Relaxed structures: P4/mcc TaTe4(100) on I-4 BAsO4(100)

2 cells of TaTe4(100) on 3 of BAsO4(100), with [001] along [001]; the film is strained by +1.8% and −0.9% in the plane and −0.3% along its normal. The learned potential PET-MAD placed the film on the substrate, for up to three pairs of terminations. DFT then relaxed up to 6 Å on each side of the interface, with the rest of the substrate held and the rest of the film rigid, and the same atoms of each slab alone.

The interface (27 As, 27 B, 108 O, 8 Ta and 32 Te atoms), relaxed in r2SCAN+rVV10:
202
Lattice="0 6.8046 0 -13.3417 0 0 0 0 48" pbc="T T F"
O -10.385 4.058 7.384
O -5.937 4.058 7.384
O -1.49 4.058 7.384
O -12.418 5.933 8.076
O -7.971 5.933 8.076
O -3.524 5.933 8.076
As -11.061 4.945 8.523
As -6.614 4.945 8.523
As -2.167 4.945 8.523
B -13.204 6.535 9.02
B -8.757 6.535 9.02
B -4.31 6.535 9.02
O -10.047 6.198 9.268
O -5.6 6.198 9.268
O -1.152 6.198 9.268
O -12.642 0.785 9.728
O -8.195 0.785 9.728
O -3.748 0.785 9.728
O -11.795 4.258 9.924
O -7.348 4.258 9.924
O -2.9 4.258 9.924
O -10.142 2.603 10.205
O -5.695 2.603 10.205
O -1.248 2.603 10.205
B -11.128 3.441 10.907
B -6.681 3.441 10.907
B -2.234 3.441 10.907
As -8.924 1.728 10.956
As -4.477 1.728 10.956
As -0.03 1.728 10.956
O -12.133 2.638 11.639
O -7.686 2.638 11.639
O -3.239 2.638 11.639
O -10.395 4.206 11.932
O -5.947 4.206 11.932
O -1.5 4.206 11.932
O -9.627 0.8 12.173
O -5.18 0.8 12.173
O -0.732 0.8 12.173
O -12.349 6.006 12.439
O -7.902 6.006 12.439
O -3.455 6.006 12.439
B -8.895 0 13.166
B -4.447 0 13.166
B 0 0 13.166
As -11.118 5.103 13.166
As -6.671 5.103 13.166
As -2.224 5.103 13.166
O -9.886 6.006 13.899
O -5.439 6.006 13.899
O -0.992 6.006 13.899
O -12.608 0.798 14.158
O -8.161 0.798 14.158
O -3.714 0.798 14.158
O -11.852 4.2 14.397
O -7.404 4.2 14.397
O -2.957 4.2 14.397
O -10.126 2.604 14.656
O -5.679 2.604 14.656
O -1.232 2.604 14.656
As -8.895 1.701 15.389
As -4.447 1.701 15.389
As 0 1.701 15.389
B -11.118 3.402 15.389
B -6.671 3.402 15.389
B -2.224 3.402 15.389
O -12.11 2.604 16.123
O -7.663 2.604 16.123
O -3.216 2.604 16.123
O -10.384 4.2 16.381
O -5.937 4.2 16.381
O -1.49 4.2 16.381
O -9.628 0.798 16.621
O -5.181 0.798 16.621
O -0.734 0.798 16.621
O -12.35 6.006 16.879
O -7.902 6.006 16.879
O -3.455 6.006 16.879
B -8.895 0 17.613
B -4.447 0 17.613
B 0 0 17.613
As -11.118 5.103 17.613
As -6.671 5.103 17.613
As -2.224 5.103 17.613
O -9.886 6.006 18.346
O -5.439 6.006 18.346
O -0.992 6.006 18.346
O -12.608 0.798 18.605
O -8.161 0.798 18.605
O -3.714 0.798 18.605
O -11.852 4.2 18.844
O -7.404 4.2 18.844
O -2.957 4.2 18.844
O -10.126 2.604 19.103
O -5.679 2.604 19.103
O -1.232 2.604 19.103
As -8.895 1.701 19.837
As -4.447 1.701 19.837
As 0 1.701 19.837
B -11.118 3.402 19.837
B -6.671 3.402 19.837
B -2.224 3.402 19.837
O -12.11 2.604 20.57
O -7.663 2.604 20.57
O -3.216 2.604 20.57
O -10.384 4.2 20.828
O -5.937 4.2 20.828
O -1.49 4.2 20.828
O -9.628 0.798 21.068
O -5.181 0.798 21.068
O -0.734 0.798 21.068
O -12.35 6.006 21.326
O -7.902 6.006 21.326
O -3.455 6.006 21.326
As -11.121 5.103 22.05
As -6.675 5.101 22.051
As -2.228 5.099 22.053
B -8.899 6.8 22.052
B -4.452 6.799 22.053
B -0.005 6.799 22.054
O -9.892 6.003 22.78
O -5.446 6 22.78
O -1 6.001 22.781
O -12.608 0.784 23.055
O -8.162 0.789 23.05
O -3.72 0.788 23.053
O -11.855 4.192 23.262
O -7.406 4.193 23.267
O -2.956 4.177 23.261
O -10.114 2.614 23.544
O -5.665 2.621 23.572
O -1.215 2.598 23.58
As -13.304 1.717 24.273
As -8.87 1.734 24.251
As -4.425 1.722 24.263
B -11.104 3.436 24.283
B -6.667 3.437 24.299
B -2.217 3.422 24.298
O -12.088 2.61 25.007
O -7.658 2.611 25.006
O -3.209 2.599 25.01
O -10.403 4.271 25.221
O -5.992 4.271 25.259
O -1.546 4.259 25.251
O -9.596 0.817 25.498
O -5.146 0.794 25.505
O -0.666 0.778 25.516
O -7.696 6.284 25.902
O -3.253 6.258 25.943
O -12.127 6.217 25.955
B -0.085 6.523 26.21
B -8.991 6.584 26.196
B -4.551 6.555 26.209
As -11.098 4.949 26.646
As -6.723 5.002 26.635
As -2.271 4.959 26.651
O -9.746 5.92 27.119
O -5.331 5.905 27.129
O -0.867 5.861 27.113
O -7.448 4.101 27.745
O -11.701 3.982 27.764
O -2.983 4.056 27.759
Te -8.149 0.967 30.031
Te -1.398 0.999 30.059
Te -0.111 4.381 30.119
Te -6.418 4.367 30.437
Te -2.68 4.395 31.084
Te -11.989 0.986 31.19
Te -5.453 0.971 31.232
Te -9.703 4.377 31.29
Ta -7.601 2.628 32.318
Ta -0.743 2.659 32.286
Ta -7.601 6.12 32.32
Ta -0.741 6.123 32.284
Te -5.396 4.378 33.008
Te -2.986 0.985 33.136
Te -9.78 0.975 33.195
Te -11.914 4.389 33.209
Te -13.164 0.987 34.448
Te -6.566 0.974 34.409
Te -1.736 4.39 34.381
Te -8.507 4.375 34.466
Te -8.508 0.979 36.534
Te -1.837 0.979 36.534
Te -13.129 4.383 36.536
Te -6.458 4.383 36.536
Te -11.972 0.984 37.785
Te -5.301 0.984 37.785
Te -9.665 4.384 37.781
Te -2.994 4.384 37.781
Ta -7.485 2.686 38.637
Ta -0.814 2.686 38.637
Ta -7.483 6.088 38.637
Ta -0.813 6.088 38.637
Te -9.585 0.982 39.734
Te -2.914 0.982 39.734
Te -12.054 4.382 39.729
Te -5.383 4.382 39.729
Te -6.875 0.982 40.843
Te -0.205 0.982 40.843
Te -8.091 4.381 40.846
Te -1.42 4.381 40.846

The strained slab of P4/mcc TaTe4(100) alone (8 Ta and 32 Te atoms), relaxed in r2SCAN+rVV10:
40
Lattice="0 6.8046 0 -13.3417 0 0 0 0 24" pbc="T T F"
Te -8.099 0.999 6.62
Te -1.428 0.999 6.62
Te -6.838 4.401 6.62
Te -0.167 4.401 6.62
Te -12.039 1.001 7.726
Te -5.368 1.001 7.726
Te -9.569 4.403 7.726
Te -2.898 4.403 7.726
Ta -7.469 2.701 8.811
Ta -0.798 2.701 8.811
Ta -7.468 6.103 8.811
Ta -0.797 6.103 8.811
Te -9.663 0.999 9.678
Te -2.993 0.999 9.678
Te -11.945 4.401 9.679
Te -5.274 4.401 9.679
Te -13.16 1.001 10.926
Te -6.489 1.001 10.926
Te -8.448 4.403 10.926
Te -1.778 4.403 10.926
Te -8.495 0.999 13.028
Te -1.824 0.999 13.028
Te -13.116 4.403 13.03
Te -6.445 4.403 13.03
Te -11.959 1.003 14.279
Te -5.288 1.003 14.279
Te -9.651 4.403 14.276
Te -2.981 4.403 14.276
Ta -7.472 2.706 15.132
Ta -0.801 2.706 15.132
Ta -7.47 6.108 15.132
Ta -0.799 6.108 15.132
Te -9.571 1.002 16.228
Te -2.9 1.002 16.228
Te -12.041 4.402 16.223
Te -5.37 4.402 16.223
Te -6.862 1.002 17.337
Te -0.191 1.002 17.337
Te -8.077 4.401 17.34
Te -1.406 4.401 17.34
